Relaxed structures: R32 Ni3Se2(10-11) on P63/mmc WSe2(0001)

5 cells of Ni3Se2(10-11) on 9 of WSe2(0001), with [10-1-2] along [1-100]; the film is strained by −0.4% and −3.0% in the plane and +1.8% along its normal. The learned potential PET-MAD placed the film on the substrate, for up to three pairs of terminations. DFT then relaxed up to 6 Å on each side of the interface, with the rest of the substrate held and the rest of the film rigid, and the same atoms of each slab alone.

The strained slab of R32 Ni3Se2(10-11) alone (45 Ni and 30 Se atoms), relaxed in r2SCAN+rVV10:
75
Lattice="0 5.7146 0 -14.8469 -2.8573 0 0 0 24" pbc="T T F"
Se -11.585 -1.873 6.558
Se -14.555 0.984 6.558
Se -8.616 0.984 6.558
Se -2.677 0.984 6.558
Se -5.646 3.841 6.558
Ni -12.399 0.243 6.852
Ni -6.46 0.243 6.852
Ni -0.521 0.243 6.852
Ni -9.429 3.1 6.852
Ni -3.49 3.1 6.852
Ni -10.096 -0.433 7.722
Ni -4.157 -0.433 7.722
Ni -13.065 2.424 7.722
Ni -7.126 2.424 7.722
Ni -1.187 2.424 7.722
Ni -12.242 -1.21 8.822
Ni -6.303 -1.21 8.823
Ni -9.272 1.647 8.823
Ni -3.334 1.647 8.823
Ni -0.364 4.504 8.822
Se -14.503 -1.813 8.864
Se -11.534 1.045 8.864
Se -5.595 1.045 8.864
Se -8.564 3.902 8.864
Se -2.625 3.902 8.864
Se -11.52 -1.995 10.901
Ni -12.244 0.213 10.946
Ni -6.305 0.213 10.946
Ni -0.366 0.213 10.946
Se -14.489 0.863 10.901
Se -8.55 0.863 10.901
Se -2.612 0.863 10.901
Ni -9.275 3.071 10.946
Ni -3.336 3.071 10.946
Se -5.581 3.72 10.901
Ni -10.064 -0.508 12.002
Ni -4.125 -0.508 12.002
Ni -13.034 2.349 12.002
Ni -7.095 2.349 12.002
Ni -1.156 2.349 12.002
Se -14.489 -1.867 13.098
Ni -12.248 -1.225 13.061
Se -11.52 0.991 13.098
Se -5.581 0.991 13.098
Ni -9.279 1.633 13.061
Ni -3.34 1.633 13.061
Se -8.55 3.848 13.098
Se -2.612 3.848 13.098
Ni -6.309 4.49 13.061
Ni -0.37 4.49 13.061
Se -11.536 -2.047 15.142
Se -14.506 0.81 15.142
Se -8.567 0.81 15.142
Se -2.628 0.81 15.142
Se -5.598 3.668 15.142
Ni -12.225 0.232 15.171
Ni -6.286 0.232 15.171
Ni -0.347 0.232 15.171
Ni -9.255 3.089 15.171
Ni -3.316 3.089 15.171
Ni -10.102 -0.572 16.283
Ni -4.163 -0.572 16.283
Ni -13.071 2.285 16.283
Ni -7.132 2.285 16.283
Ni -1.194 2.285 16.283
Ni -12.416 -1.234 17.14
Ni -6.478 -1.234 17.14
Ni -9.447 1.623 17.14
Ni -3.508 1.623 17.14
Ni -0.539 4.481 17.14
Se -14.556 -1.982 17.466
Se -11.587 0.876 17.466
Se -5.648 0.876 17.466
Se -8.617 3.733 17.466
Se -2.678 3.733 17.466
